Relaxed point defects in Sc2CO (R-3m)

Each is one defect in a periodic cell, named by the atoms that it adds and removes. Nearby atoms may have rearranged, and its site needn't be the most stable one. Unless it was free, the lattice is the bulk crystal's, which may come from another functional.

C in place of one Sc atom (C16O15Sc29, charge +2, atomic moments summing to 0.7 μB), loosely relaxed in r2SCAN:
60
Lattice="4.8523 -6.5368 -5.282 3.2349 -7.4706 5.282 -8.0872 -0.9338 -5.282" pbc="T T T"
O -1.46 -8.502 -8.04
O -3.245 -5.408 -8.027
Sc -1.621 -10.182 -6.601
Sc -0.011 -7.501 -6.645
Sc -4.772 -4.714 -6.586
C -3.271 -7.496 -5.482
C -1.988 -6.754 -5.442
C -0.034 -9.29 -5.308
C -3.242 -9.017 -5.339
C -4.568 -6.712 -5.343
C 1.546 -6.523 -5.319
C 4.835 -6.534 -5.257
C -6.424 -3.797 -5.318
C -3.193 -3.786 -5.302
Sc -0.009 -11.203 -4.051
Sc 1.587 -14.021 -3.965
Sc 3.249 -11.192 -4.045
Sc 1.625 -8.386 -4.048
Sc 4.851 -8.386 -3.982
Sc 0.053 -5.569 -4.023
Sc 3.247 -5.599 -3.995
Sc -4.848 -2.811 -4.036
Sc -1.604 -2.813 -4.036
Sc -1.569 -8.464 -3.926
Sc -3.255 -5.543 -3.91
O -1.628 -10.239 -2.672
O 4.878 -10.248 -2.657
O 3.075 -7.559 -2.729
O -0.031 -7.465 -2.68
O -4.826 -4.701 -2.682
O -1.618 -4.697 -2.695
O 1.61 -4.677 -2.68
O 3.204 -13.078 -2.646
O 1.632 -10.276 -2.637
O -3.239 -7.465 -2.586
O -3.225 -1.865 -2.646
Sc 1.585 -12.117 -1.366
Sc 4.848 -12.118 -1.287
Sc -3.234 -9.34 -1.251
Sc 0.01 -9.334 -1.267
Sc 3.201 -9.263 -1.328
Sc 1.671 -6.586 -1.302
Sc -4.851 -6.533 -1.25
Sc -1.616 -6.545 -1.253
Sc -3.21 -3.72 -1.274
Sc 0.036 -3.742 -1.266
Sc -1.626 -0.937 -1.259
C 3.236 -11.203 -0.022
C 6.429 -11.139 -0.032
C -1.603 -8.416 -0.017
C 1.628 -8.409 -0.009
C -3.224 -5.583 -0.016
C 0.07 -5.609 -0.015
C -1.609 -2.803 -0.033
Sc 4.852 -10.257 1.231
Sc -0.001 -7.472 1.248
Sc 3.171 -7.515 1.346
Sc 1.623 -4.674 1.254
O 3.241 -9.325 2.611
O 1.633 -6.534 2.618

Sc in place of one O atom (C15O14Sc31, charge +1, atomic moments summing to 1.4 μB), relaxed in r2SCAN:
60
Lattice="4.8523 -6.5368 -5.282 3.2349 -7.4706 5.282 -8.0872 -0.9338 -5.282" pbc="T T T"
O -1.628 -8.394 -7.901
O -3.224 -5.625 -7.91
Sc -3.237 -7.467 -6.681
Sc -1.618 -10.283 -6.536
Sc 0.012 -7.466 -6.519
Sc -4.871 -4.668 -6.538
C 0.086 -9.382 -5.277
C 4.837 -6.541 -5.285
C -6.463 -3.743 -5.275
C -3.246 -3.671 -5.288
C -3.227 -9.318 -5.22
C 3.252 -9.344 -5.248
C -4.83 -6.551 -5.223
C -1.633 -6.558 -5.22
C 1.603 -6.541 -5.248
Sc 1.604 -14.005 -4.055
Sc 0.052 -11.284 -4.001
Sc 3.246 -11.208 -4.001
Sc -1.259 -8.622 -3.957
Sc 1.702 -8.415 -3.983
Sc 4.859 -8.419 -4.015
Sc -3.225 -7.482 -4.041
Sc -0.006 -5.614 -3.989
Sc 3.219 -5.599 -4.017
Sc -3.277 -5.21 -3.956
Sc -1.622 -2.8 -3.995
Sc -4.908 -2.727 -3.998
O 3.21 -13.081 -2.612
O -1.536 -10.37 -2.629
O 1.655 -10.302 -2.618
O 4.856 -10.266 -2.605
O 0.107 -7.497 -2.615
O 3.264 -7.472 -2.617
O 1.629 -4.675 -2.611
O -4.891 -4.558 -2.617
O -1.594 -4.576 -2.623
O -3.275 -1.845 -2.625
Sc -3.262 -9.382 -1.268
Sc -0.024 -9.328 -1.272
Sc -4.898 -6.52 -1.263
Sc -1.58 -6.51 -1.275
Sc -0.003 -3.737 -1.255
Sc 1.63 -12.135 -1.246
Sc 4.837 -12.143 -1.244
Sc 3.233 -9.358 -1.242
Sc 1.61 -6.532 -1.247
Sc -3.206 -3.737 -1.25
Sc -1.646 -0.939 -1.226
C 3.22 -11.206 0.02
C 6.455 -11.201 0.01
C -1.64 -8.397 -0.014
C 1.553 -8.433 -0.01
C -3.229 -5.613 -0.01
C 0.006 -5.604 0.014
Sc 4.859 -10.264 1.29
Sc 2.867 -7.646 1.342
Sc -0.095 -7.464 1.286
Sc 1.621 -4.678 1.295
O 3.154 -9.401 2.663
O 1.499 -6.562 2.661

Sc in place of one O atom (C15O14Sc31, charge +3), loosely relaxed in r2SCAN:
60
Lattice="4.8523 -6.5368 -5.282 3.2349 -7.4706 5.282 -8.0872 -0.9338 -5.282" pbc="T T T"
O -1.627 -8.414 -7.906
O -3.22 -5.637 -7.902
Sc -3.216 -7.493 -6.75
Sc -1.605 -10.305 -6.534
Sc 0.034 -7.488 -6.523
Sc -4.862 -4.678 -6.535
C 0.071 -9.393 -5.268
C 3.245 -9.357 -5.25
C -6.461 -3.748 -5.282
C -3.242 -3.691 -5.274
C -3.222 -9.348 -5.215
C -4.839 -6.558 -5.205
C -1.627 -6.565 -5.213
C 1.599 -6.555 -5.244
Sc -3.229 -7.497 -4.233
Sc 1.604 -14.009 -4.057
Sc 0.062 -11.31 -3.993
Sc 3.243 -11.218 -3.987
Sc 1.726 -8.423 -3.977
Sc 4.859 -8.441 -4.019
Sc 0.012 -5.618 -3.987
Sc 3.209 -5.608 -4.017
Sc -1.616 -2.818 -3.995
Sc -4.912 -2.729 -3.989
Sc -1.224 -8.645 -3.935
Sc -3.273 -5.188 -3.92
O 3.219 -13.096 -2.615
O -1.534 -10.354 -2.619
O 1.664 -10.323 -2.612
O 4.857 -10.281 -2.613
O 0.081 -7.515 -2.598
O 3.261 -7.49 -2.609
O 1.634 -4.691 -2.604
O -4.889 -4.6 -2.625
O -1.618 -4.614 -2.616
O -3.274 -1.854 -2.609
Sc 1.638 -12.141 -1.252
Sc -3.27 -9.384 -1.259
Sc -0.03 -9.339 -1.255
Sc -4.895 -6.538 -1.251
Sc -1.584 -6.525 -1.269
Sc 4.833 -12.151 -1.247
Sc 3.234 -9.373 -1.247
Sc 1.611 -6.549 -1.243
Sc -3.194 -3.752 -1.236
Sc 0.013 -3.756 -1.25
Sc -1.644 -0.955 -1.216
C 3.226 -11.219 0.03
C 6.47 -11.219 0.007
C -1.633 -8.414 -0.016
C 1.569 -8.448 0.004
C -3.226 -5.625 -0.011
C 0 -5.626 0.005
C -0.01 -0.014 -0.001
Sc 4.864 -10.292 1.295
Sc -0.115 -7.471 1.298
Sc 1.606 -4.679 1.294
Sc 2.836 -7.666 1.371
O 3.17 -9.386 2.659
O 1.526 -6.568 2.659

Sc in place of one O atom (C15O14Sc31, charge +5), loosely relaxed in r2SCAN:
60
Lattice="4.8523 -6.5368 -5.282 3.2349 -7.4706 5.282 -8.0872 -0.9338 -5.282" pbc="T T T"
O -1.64 -8.396 -7.901
O -3.226 -5.62 -7.898
Sc -3.219 -7.476 -6.665
Sc -1.619 -10.289 -6.551
Sc -4.864 -4.679 -6.557
Sc 0.043 -7.468 -6.546
C 0.082 -9.394 -5.298
C 3.242 -9.344 -5.257
C 1.591 -6.544 -5.251
C -3.249 -3.662 -5.306
C -1.672 -6.58 -5.156
C -3.221 -9.276 -5.15
C -4.797 -6.564 -5.14
Sc 1.589 -14.004 -4.057
Sc 0.063 -11.301 -3.994
Sc 3.243 -11.188 -3.986
Sc -1.182 -8.663 -3.991
Sc 1.735 -8.404 -3.988
Sc 4.851 -8.419 -3.998
Sc -3.18 -7.489 -4.007
Sc 0.005 -5.615 -3.981
Sc 3.207 -5.601 -4.003
Sc -3.291 -5.148 -3.993
Sc -1.614 -2.802 -4.001
Sc -4.916 -2.708 -3.978
O 3.209 -13.088 -2.612
O -1.555 -10.342 -2.625
O 1.667 -10.321 -2.618
O 4.852 -10.25 -2.61
O 0.058 -7.49 -2.607
O 3.255 -7.467 -2.61
O 1.639 -4.679 -2.606
O -4.893 -4.587 -2.629
O -1.627 -4.621 -2.63
O -3.292 -1.839 -2.633
Sc 1.638 -12.127 -1.272
Sc 3.227 -9.369 -1.259
Sc -0.045 -9.32 -1.289
Sc 1.62 -6.532 -1.262
Sc -3.185 -3.749 -1.268
Sc 0.004 -3.739 -1.264
Sc 4.818 -12.146 -1.248
Sc -3.268 -9.45 -1.225
Sc -4.967 -6.489 -1.228
Sc -1.521 -6.469 -1.229
Sc -1.637 -0.937 -1.245
C 3.222 -11.203 0.022
C 6.458 -11.2 0.01
C -1.647 -8.399 -0.047
C 1.551 -8.437 -0.023
C -3.231 -5.621 -0.048
C 0.013 -5.604 0.004
C 1.612 -2.819 0.007
Sc 4.857 -10.267 1.301
Sc 2.825 -7.661 1.3
Sc -0.112 -7.461 1.306
Sc 1.615 -4.672 1.316
O 3.176 -9.362 2.649
O 1.529 -6.554 2.648
C 3.225 -7.467 5.236

Sc in place of one O atom (C15O14Sc31, charge -1), loosely relaxed in r2SCAN:
60
Lattice="4.8523 -6.5368 -5.282 3.2349 -7.4706 5.282 -8.0872 -0.9338 -5.282" pbc="T T T"
O -1.608 -8.423 -7.887
O -3.247 -5.556 -7.914
Sc 0.047 -7.442 -6.581
Sc -1.622 -10.264 -6.543
Sc -3.235 -7.46 -6.476
Sc -4.844 -4.67 -6.547
C 0.092 -9.356 -5.328
C -1.575 -6.494 -5.347
C 1.635 -6.53 -5.298
C -3.244 -3.721 -5.285
C -3.224 -9.329 -5.231
C 4.829 -6.54 -5.183
Sc -1.301 -8.332 -4.147
Sc 0.007 -5.585 -4.051
Sc 1.61 -14.007 -3.983
Sc 0.024 -11.223 -4.034
Sc 3.233 -11.201 -4.02
Sc 1.684 -8.396 -4.039
Sc -3.251 -5.565 -4.036
Sc 3.251 -5.614 -4.008
Sc -4.834 -2.805 -3.951
Sc -1.634 -2.811 -4.034
Sc 4.842 -8.403 -3.944
Sc -3.257 -8.717 -3.107
O -1.683 -10.27 -2.651
O 1.631 -10.266 -2.656
O 0.092 -7.442 -2.673
O 1.6 -4.656 -2.661
O -1.586 -4.63 -2.658
O 3.233 -13.049 -2.646
O 4.843 -10.256 -2.608
O 3.231 -7.484 -2.631
O -4.837 -4.667 -2.621
O -3.208 -1.873 -2.649
Sc 1.595 -12.124 -1.287
Sc 4.855 -12.144 -1.282
Sc -0.077 -9.313 -1.281
Sc 3.211 -9.337 -1.263
Sc -4.871 -6.527 -1.261
Sc -1.584 -6.546 -1.26
Sc 1.577 -6.512 -1.311
Sc -3.2 -3.755 -1.283
Sc -1.569 -0.91 -1.259
Sc -0.008 -3.732 -1.25
Sc -3.244 -9.449 -0.982
C 1.545 -8.415 -0.054
C 3.188 -5.555 -0.054
C 3.218 -11.191 -0.017
C 6.463 -11.206 -0.002
C -3.234 -5.611 -0.002
C -0.012 -5.597 -0.012
C -1.579 -2.803 0.008
C -1.612 -8.413 0.085
C 1.614 -2.831 0.089
Sc 2.905 -7.383 1.148
Sc 4.855 -10.395 1.234
Sc -0.049 -7.46 1.261
Sc 1.6 -4.668 1.27
O 1.504 -6.516 2.638
O 3.28 -9.346 2.655

Sc in place of one O atom (C15O14Sc31, charge +4, atomic moments summing to 0.5 μB), loosely relaxed in r2SCAN:
60
Lattice="4.8523 -6.5368 -5.282 3.2349 -7.4706 5.282 -8.0872 -0.9338 -5.282" pbc="T T T"
O -1.636 -8.397 -7.902
O -3.222 -5.625 -7.9
Sc -3.219 -7.476 -6.698
Sc -1.613 -10.289 -6.543
Sc 0.038 -7.472 -6.534
Sc -4.862 -4.67 -6.547
C 0.075 -9.389 -5.287
C 3.246 -9.344 -5.256
C -6.463 -3.744 -5.28
C -3.247 -3.665 -5.293
C -3.226 -9.304 -5.178
C -4.819 -6.558 -5.17
C -1.656 -6.564 -5.179
C 1.592 -6.539 -5.249
Sc 1.596 -14.002 -4.056
Sc -3.218 -7.485 -4.103
Sc 0.061 -11.301 -3.994
Sc 3.242 -11.2 -3.99
Sc -1.2 -8.647 -3.976
Sc 1.734 -8.405 -3.989
Sc 4.859 -8.424 -4.011
Sc 0.006 -5.609 -3.984
Sc 3.206 -5.599 -4.012
Sc -3.28 -5.153 -3.97
Sc -1.614 -2.803 -4.005
Sc -4.919 -2.709 -3.985
O 3.215 -13.086 -2.61
O -1.547 -10.334 -2.625
O 1.667 -10.314 -2.619
O 4.853 -10.257 -2.61
O 0.063 -7.497 -2.605
O 3.259 -7.473 -2.609
O 1.638 -4.679 -2.6
O -4.888 -4.592 -2.629
O -1.631 -4.61 -2.624
O -3.282 -1.84 -2.623
Sc 1.638 -12.125 -1.265
Sc 3.231 -9.366 -1.256
Sc -0.04 -9.323 -1.277
Sc 1.615 -6.535 -1.257
Sc 0.011 -3.743 -1.251
Sc 4.825 -12.14 -1.249
Sc -3.274 -9.415 -1.233
Sc -4.937 -6.507 -1.231
Sc -1.549 -6.487 -1.244
Sc -3.191 -3.743 -1.248
Sc -1.641 -0.938 -1.226
C 3.223 -11.206 0.025
C 6.464 -11.201 0.009
C -1.639 -8.398 -0.034
C 1.554 -8.437 -0.017
C -3.23 -5.619 -0.028
C 0.008 -5.612 0.005
Sc 4.857 -10.275 1.296
Sc 2.815 -7.666 1.323
Sc -0.121 -7.46 1.3
Sc 1.607 -4.668 1.302
O 3.174 -9.361 2.654
O 1.534 -6.554 2.651
C 3.227 -7.469 5.264

Sc in place of one C atom (C14O15Sc31, charge +1), relaxed in r2SCAN:
60
Lattice="4.8523 -6.5368 -5.282 3.2349 -7.4706 5.282 -8.0872 -0.9338 -5.282" pbc="T T T"
O -1.595 -8.428 -7.854
O -3.242 -5.576 -7.841
Sc -1.669 -10.231 -6.534
Sc -3.26 -7.486 -6.499
Sc -0.004 -7.5 -6.504
Sc -4.841 -4.74 -6.547
C -0.003 -9.355 -5.266
C 3.231 -9.329 -5.286
C -1.617 -6.549 -5.258
C 1.664 -6.544 -5.276
C -3.266 -3.741 -5.262
Sc -0.013 -11.263 -4.042
Sc 3.217 -11.203 -4.026
Sc 4.844 -8.459 -3.975
Sc -1.598 -8.416 -4.016
Sc 1.618 -8.414 -4.007
Sc -3.24 -5.595 -4.016
Sc -0.008 -5.612 -4.017
Sc 3.191 -5.587 -3.974
Sc -4.906 -2.795 -4.048
Sc -1.635 -2.814 -4.011
Sc 1.725 -13.943 -3.654
O -1.577 -10.359 -2.675
O 4.825 -10.234 -2.667
O 1.627 -4.716 -2.65
O -4.906 -4.599 -2.685
O 3.262 -13.058 -2.568
O 1.616 -10.273 -2.625
O -3.276 -7.497 -2.597
O -0.006 -7.485 -2.636
O 3.234 -7.473 -2.634
O -1.632 -4.695 -2.639
O -3.225 -1.864 -2.614
Sc -3.108 -9.645 -1.495
Sc -5.085 -6.279 -1.489
Sc 4.812 -12.142 -1.268
Sc 0.016 -9.353 -1.265
Sc 1.623 -6.558 -1.254
Sc -1.54 -6.493 -1.309
Sc -0.02 -3.753 -1.276
Sc -3.259 -3.728 -1.259
Sc -1.682 -0.959 -1.324
Sc 1.591 -12.12 -1.223
Sc 3.215 -9.351 -1.248
Sc -3.837 -7.8 -0.417
C 3.213 -11.219 0.005
C 6.409 -11.199 -0.007
C -1.707 -8.405 -0.033
C 1.585 -8.418 0.016
C 4.826 -8.407 0.031
C -3.264 -5.656 -0.024
C -0.03 -5.614 -0.011
C 3.227 -5.63 0.029
C 1.587 -2.843 -0.023
Sc 4.827 -10.317 1.239
Sc 1.562 -4.679 1.236
Sc -0.001 -7.477 1.255
Sc 3.233 -7.48 1.311
O 3.201 -9.439 2.604
O 1.5 -6.506 2.587

Sc in place of one C atom (C14O15Sc31, charge +3), loosely relaxed in r2SCAN:
60
Lattice="4.8523 -6.5368 -5.282 3.2349 -7.4706 5.282 -8.0872 -0.9338 -5.282" pbc="T T T"
O -1.594 -8.401 -7.857
O -3.232 -5.634 -7.893
Sc -1.683 -10.173 -6.531
Sc -3.266 -7.494 -6.49
Sc 0.013 -7.505 -6.48
Sc -4.811 -4.769 -6.536
C 1.535 -12.213 -5.294
C -0.003 -9.361 -5.258
C 3.234 -9.326 -5.282
C 1.668 -6.552 -5.275
C -1.615 -6.545 -5.264
C -3.264 -3.746 -5.254
Sc -0.03 -11.222 -4.025
Sc 3.232 -11.185 -4.009
Sc 4.831 -8.478 -3.98
Sc -1.62 -8.401 -4.001
Sc 1.614 -8.422 -3.992
Sc -3.237 -5.611 -4.002
Sc -0.002 -5.61 -4.013
Sc 3.157 -5.591 -3.974
Sc -4.913 -2.813 -4.044
Sc -1.651 -2.804 -3.998
Sc 1.694 -13.951 -3.567
O -1.587 -10.38 -2.66
O 4.798 -10.225 -2.68
O -3.243 -7.504 -2.673
O 3.25 -7.456 -2.651
O 1.643 -4.721 -2.657
O -4.95 -4.592 -2.682
O 3.256 -13.085 -2.597
O 1.599 -10.28 -2.636
O 0.009 -7.479 -2.631
O -1.621 -4.691 -2.622
O -3.227 -1.877 -2.614
Sc -3.145 -9.784 -1.472
Sc -5.218 -6.22 -1.458
Sc 4.774 -12.16 -1.259
Sc 0.006 -9.351 -1.255
Sc 3.21 -9.347 -1.251
Sc 1.649 -6.569 -1.262
Sc -1.409 -6.454 -1.32
Sc -0.045 -3.773 -1.277
Sc -3.268 -3.727 -1.258
Sc -1.695 -0.966 -1.329
Sc 1.588 -12.097 -1.195
Sc -3.572 -7.648 -0.661
C 3.21 -11.22 -0.003
C 6.411 -11.22 0.005
C -1.709 -8.401 -0.031
C 1.585 -8.422 0.026
C 4.826 -8.418 0.027
C -0.022 -5.604 -0.002
C 3.218 -5.625 0.034
C 1.575 -2.847 -0.025
Sc 4.801 -10.318 1.239
Sc 1.575 -4.692 1.244
Sc 0.005 -7.488 1.266
Sc 3.222 -7.489 1.317
O 3.226 -9.434 2.63
O 1.502 -6.473 2.593

Sc in place of one C atom (C14O15Sc31, charge +5), loosely relaxed in r2SCAN:
60
Lattice="4.8523 -6.5368 -5.282 3.2349 -7.4706 5.282 -8.0872 -0.9338 -5.282" pbc="T T T"
O -1.63 -8.391 -7.906
O -3.232 -5.641 -7.914
Sc -4.8 -4.785 -6.551
Sc -1.696 -10.167 -6.544
Sc -3.268 -7.498 -6.51
Sc 0.013 -7.514 -6.475
C -0.007 -9.362 -5.273
C -1.618 -6.551 -5.275
C 1.663 -6.553 -5.289
C -3.264 -3.738 -5.267
Sc -0.035 -11.231 -4.035
Sc 3.22 -11.193 -4.03
Sc 4.814 -8.487 -4
Sc -1.619 -8.41 -4.017
Sc 1.617 -8.42 -3.992
Sc -3.238 -5.613 -4.017
Sc -0.012 -5.605 -4.031
Sc 3.15 -5.584 -3.994
Sc -4.897 -2.816 -4.039
Sc -1.656 -2.804 -4.008
Sc 1.721 -13.966 -3.55
O -1.577 -10.381 -2.663
O 4.798 -10.225 -2.699
O -3.31 -7.524 -2.658
O 3.249 -7.46 -2.682
O 1.659 -4.715 -2.691
O -4.943 -4.59 -2.677
O 3.237 -13.057 -2.622
O 1.593 -10.285 -2.644
O -0.001 -7.483 -2.632
O -1.608 -4.692 -2.635
O -3.217 -1.863 -2.624
Sc -3.111 -9.793 -1.498
Sc -5.235 -6.213 -1.501
Sc -1.392 -6.434 -1.361
Sc 4.759 -12.159 -1.277
Sc 0.029 -9.37 -1.282
Sc 3.209 -9.353 -1.277
Sc 1.658 -6.569 -1.285
Sc -0.043 -3.753 -1.298
Sc -3.269 -3.728 -1.271
Sc -1.712 -0.977 -1.312
Sc 1.588 -12.1 -1.207
Sc -3.523 -7.614 -0.657
C 3.211 -11.216 -0.008
C 6.413 -11.211 -0.032
C -1.747 -8.421 -0.009
C 1.574 -8.415 0
C 4.822 -8.415 0.013
C -3.308 -5.675 -0.029
C -0.021 -5.611 -0.019
C 3.216 -5.623 0.017
C -1.618 -2.792 -0.015
C 1.581 -2.84 -0.032
Sc 4.795 -10.314 1.21
Sc 0.023 -7.482 1.246
Sc 1.568 -4.683 1.201
Sc 3.215 -7.498 1.271
O 3.241 -9.389 2.642
O 1.547 -6.518 2.626

Sc in place of one C atom (C14O15Sc31, charge -1), loosely relaxed in r2SCAN:
60
Lattice="4.8523 -6.5368 -5.282 3.2349 -7.4706 5.282 -8.0872 -0.9338 -5.282" pbc="T T T"
O -1.627 -8.411 -7.92
O -3.25 -5.617 -7.934
Sc -1.633 -10.211 -6.548
Sc -3.233 -7.465 -6.549
Sc -0.073 -7.47 -6.533
Sc -4.799 -4.703 -6.546
C -1.55 -12.202 -5.297
C -3.221 -9.354 -5.273
C -0.007 -9.337 -5.27
C -4.855 -6.522 -5.271
C -1.639 -6.534 -5.277
C 1.591 -6.543 -5.262
C -6.486 -3.676 -5.313
C -3.211 -3.741 -5.303
C 3.224 -9.383 -5.239
Sc 1.671 -13.981 -4.007
Sc 0.039 -11.193 -4.009
Sc 3.255 -11.204 -4
Sc 4.835 -8.459 -3.971
Sc -1.595 -8.399 -4.029
Sc 1.609 -8.412 -3.992
Sc -3.212 -5.594 -4.047
Sc 0.014 -5.606 -4.001
Sc -4.835 -2.794 -4.035
Sc -1.597 -2.826 -4.044
Sc 3.198 -5.586 -3.928
O -1.519 -10.304 -2.673
O -4.858 -4.562 -2.696
O -3.367 -1.928 -2.739
O 3.221 -13.1 -2.635
O 1.634 -10.274 -2.628
O 4.895 -10.244 -2.623
O -3.326 -7.529 -2.56
O 0.008 -7.456 -2.631
O 3.216 -7.479 -2.607
O -1.642 -4.654 -2.642
O 1.629 -4.667 -2.64
Sc -2.871 -9.436 -1.369
Sc -4.723 -6.132 -1.373
Sc -2.064 -1.208 -1.367
Sc 1.65 -12.146 -1.26
Sc 0.093 -9.345 -1.257
Sc 3.255 -9.338 -1.259
Sc 1.617 -6.527 -1.258
Sc 4.912 -12.193 -1.24
Sc -1.59 -6.515 -1.249
Sc -3.241 -3.714 -1.245
Sc -0.012 -3.67 -1.24
C 3.259 -11.206 0.001
C -1.573 -8.391 -0.022
C 1.637 -8.404 0.004
C -3.181 -5.585 0.027
C 0.024 -5.592 0.001
Sc 4.88 -10.311 1.24
Sc 0.012 -7.455 1.238
Sc 3.249 -7.468 1.243
Sc 1.606 -4.644 1.243
O 3.167 -9.247 2.681
O 1.613 -6.608 2.654
Sc 2.95 -7.551 4.269

Sc in place of one C atom (C14O15Sc31, charge +2, atomic moments summing to 0.8 μB), loosely relaxed in r2SCAN:
60
Lattice="4.8523 -6.5368 -5.282 3.2349 -7.4706 5.282 -8.0872 -0.9338 -5.282" pbc="T T T"
O -3.236 -5.592 -7.851
O -1.584 -8.426 -7.846
Sc -1.665 -10.205 -6.538
Sc -3.255 -7.483 -6.508
Sc 0.001 -7.501 -6.496
Sc -4.825 -4.748 -6.548
C -0.004 -9.355 -5.259
C 3.226 -9.332 -5.283
C 1.659 -6.553 -5.267
C -1.615 -6.547 -5.254
C -3.26 -3.741 -5.263
Sc -4.916 -2.8 -4.056
Sc -0.008 -11.258 -4.043
Sc 3.227 -11.193 -4.019
Sc 4.832 -8.467 -3.97
Sc -1.599 -8.41 -4.015
Sc 1.614 -8.421 -3.998
Sc -3.231 -5.593 -4.018
Sc -0.009 -5.613 -4.008
Sc 3.171 -5.597 -3.961
Sc -1.637 -2.807 -4.006
Sc 1.764 -13.938 -3.641
O -1.576 -10.364 -2.673
O 4.815 -10.232 -2.672
O 1.635 -4.717 -2.654
O -4.918 -4.584 -2.696
O 3.266 -13.061 -2.562
O 1.608 -10.273 -2.621
O -3.285 -7.501 -2.58
O -0.015 -7.49 -2.628
O 3.234 -7.472 -2.632
O -1.635 -4.695 -2.636
O -3.22 -1.868 -2.619
Sc -3.101 -9.66 -1.512
Sc -5.085 -6.255 -1.53
Sc 4.814 -12.163 -1.261
Sc 0.02 -9.356 -1.265
Sc 3.216 -9.348 -1.253
Sc 1.624 -6.562 -1.26
Sc -1.542 -6.5 -1.309
Sc -0.038 -3.751 -1.28
Sc -3.258 -3.718 -1.263
Sc -1.695 -0.963 -1.324
Sc 1.596 -12.114 -1.218
Sc -3.85 -7.785 -0.4
C 3.218 -11.218 0.002
C 6.448 -11.232 -0.022
C -1.729 -8.403 -0.018
C 1.58 -8.416 0.015
C 4.833 -8.417 0.029
C -3.285 -5.665 -0.017
C -0.036 -5.611 -0.016
C 3.221 -5.621 0.032
C 1.578 -2.819 -0.04
Sc 4.822 -10.326 1.231
Sc 1.553 -4.676 1.229
Sc 0.014 -7.476 1.261
Sc 3.233 -7.486 1.315
O 3.23 -9.44 2.598
O 1.494 -6.486 2.58

Sc in place of one C atom (C14O15Sc31, charge +4, atomic moments summing to 0.7 μB), loosely relaxed in r2SCAN:
60
Lattice="4.8523 -6.5368 -5.282 3.2349 -7.4706 5.282 -8.0872 -0.9338 -5.282" pbc="T T T"
O -1.609 -8.399 -7.885
O -3.235 -5.629 -7.902
Sc -4.809 -4.774 -6.552
Sc -1.686 -10.177 -6.548
Sc -3.269 -7.498 -6.501
Sc 0.02 -7.513 -6.484
C -0.003 -9.361 -5.273
C 1.669 -6.552 -5.29
C -1.614 -6.549 -5.277
C -3.264 -3.743 -5.269
Sc -4.906 -2.816 -4.052
Sc -0.028 -11.228 -4.039
Sc 3.224 -11.19 -4.027
Sc 4.823 -8.479 -3.994
Sc -1.618 -8.407 -4.015
Sc 1.62 -8.421 -3.998
Sc -3.237 -5.613 -4.014
Sc -0.002 -5.608 -4.03
Sc 3.157 -5.587 -3.985
Sc -1.653 -2.803 -4.01
Sc 1.694 -13.962 -3.542
O -1.582 -10.378 -2.674
O 4.798 -10.228 -2.689
O -3.265 -7.513 -2.672
O 3.247 -7.459 -2.668
O 1.648 -4.715 -2.677
O -4.941 -4.593 -2.691
O 3.254 -13.063 -2.616
O 1.597 -10.284 -2.646
O 0.005 -7.48 -2.641
O -1.615 -4.692 -2.639
O -3.226 -1.869 -2.633
Sc -3.133 -9.787 -1.503
Sc -5.228 -6.229 -1.495
Sc -1.404 -6.443 -1.351
Sc 4.766 -12.159 -1.275
Sc 0.014 -9.36 -1.276
Sc 3.209 -9.349 -1.272
Sc 1.651 -6.568 -1.28
Sc -0.051 -3.761 -1.295
Sc -3.267 -3.728 -1.273
Sc -1.696 -0.967 -1.336
Sc 1.587 -12.098 -1.206
Sc -3.552 -7.632 -0.651
C 3.211 -11.219 -0.012
C 6.416 -11.218 -0.024
C -1.725 -8.417 -0.027
C 1.579 -8.416 0.005
C 4.826 -8.419 0.014
C -3.308 -5.671 -0.029
C -0.022 -5.605 -0.022
C 3.214 -5.621 0.019
C -1.617 -2.787 -0.015
C 1.575 -2.841 -0.038
Sc 4.801 -10.321 1.218
Sc 0.007 -7.483 1.249
Sc 1.568 -4.685 1.218
Sc 3.219 -7.491 1.297
O 3.233 -9.423 2.619
O 1.513 -6.488 2.592

Sc in place of one C atom (C14O15Sc31, charge +6, atomic moments summing to 0.5 μB), loosely relaxed in r2SCAN:
60
Lattice="4.8523 -6.5368 -5.282 3.2349 -7.4706 5.282 -8.0872 -0.9338 -5.282" pbc="T T T"
O -1.636 -8.385 -7.895
O -3.227 -5.656 -7.915
Sc -1.684 -10.167 -6.528
Sc -3.271 -7.494 -6.486
Sc -4.796 -4.777 -6.538
Sc 0.024 -7.515 -6.443
C 0.002 -9.368 -5.263
C -1.615 -6.551 -5.261
C 1.683 -6.561 -5.268
C -3.267 -3.724 -5.262
Sc -0.016 -11.258 -4.035
Sc 3.229 -11.191 -4.02
Sc 4.807 -8.517 -3.951
Sc -1.59 -8.424 -4.019
Sc 1.624 -8.427 -3.971
Sc -3.236 -5.577 -4.027
Sc -0.024 -5.606 -4.007
Sc -4.914 -2.793 -4.042
Sc -1.649 -2.802 -4.002
Sc 3.118 -5.586 -3.934
Sc 1.788 -13.932 -3.473
O -1.544 -10.393 -2.673
O 4.804 -10.225 -2.69
O 3.254 -7.463 -2.664
O 1.649 -4.716 -2.677
O -4.928 -4.54 -2.687
O 3.277 -13.037 -2.585
O 1.608 -10.29 -2.63
O -0.023 -7.491 -2.622
O -1.632 -4.701 -2.626
O -3.221 -1.86 -2.608
O -3.414 -7.562 -2.523
Sc -3.054 -9.765 -1.558
Sc -5.17 -6.16 -1.588
Sc 4.798 -12.169 -1.258
Sc 0.042 -9.361 -1.284
Sc 3.214 -9.355 -1.254
Sc 1.637 -6.571 -1.267
Sc -1.461 -6.466 -1.334
Sc -3.252 -3.726 -1.262
Sc -0.045 -3.745 -1.301
Sc -1.749 -1.006 -1.329
Sc 1.602 -12.079 -1.182
Sc -3.689 -7.689 -0.505
C 6.466 -11.263 -0.035
C 3.226 -11.216 0.01
C -1.802 -8.398 0.004
C 1.566 -8.416 0.012
C 4.834 -8.425 0.032
C -3.309 -5.717 -0.023
C -0.034 -5.612 -0.012
C 3.209 -5.609 0.033
C -1.614 -2.786 -0.004
C 1.562 -2.792 -0.038
Sc 4.807 -10.326 1.212
Sc 1.555 -4.673 1.19
Sc 0.035 -7.47 1.252
Sc 3.214 -7.495 1.282
O 1.568 -6.519 2.641
O 3.245 -9.37 2.658
